Relaxed surfaces of LaNdAl2O6 (R32)

Miller indices refer to the conventional cell with roughly a = 5.3 Å, c = 13.0 Å. A slab's termination, or an adsorbate's site, needn't be the most stable one. Unless it was free, the lattice is the bulk crystal's, which may come from another functional.

A (11-20) slab (8 Al, 4 La, 4 Nd and 24 O atoms), relaxed in r2SCAN with the first 16 atoms held:
40
Lattice="5.3271 0 0 -0.051 7.5514 0 0 0 26.1242" pbc="T T F"
O 2.638 3.776 11.531
La 0 0 11.733
Al 2.651 1.888 11.733
Nd -0.026 3.776 11.733
Al 2.625 5.663 11.733
O 2.664 0 11.972
O 1.199 2.057 12.952
O 4.077 5.495 12.952
O 3.881 2.031 13.173
O 1.395 5.521 13.173
O 0 0 14.207
Nd 2.664 0 14.409
Al -0.013 1.888 14.409
La 2.638 3.776 14.409
Al -0.038 5.664 14.409
O -0.026 3.776 14.649
O 3.641 1.903 8.038
O 1.635 5.648 8.038
O 0 0 8.891
Nd 2.664 0 8.958
La 2.638 3.776 8.99
Al 5.097 1.848 9.128
O -0.026 3.776 9.145
Al 0.179 5.704 9.128
O 1.439 1.764 10.132
O 3.837 5.787 10.132
O 4.131 1.792 10.639
O 1.145 5.76 10.639
O 1.477 1.755 15.492
O 3.799 5.797 15.492
O 4.095 1.8 16.008
O 1.181 5.752 16.008
Al 2.435 1.862 17.01
O 2.638 3.776 17.009
Al 2.841 5.69 17.01
Nd -0.026 3.776 17.087
La 0 0 17.262
O 2.664 0 17.266
O 0.977 1.954 18.094
O 4.299 5.597 18.094
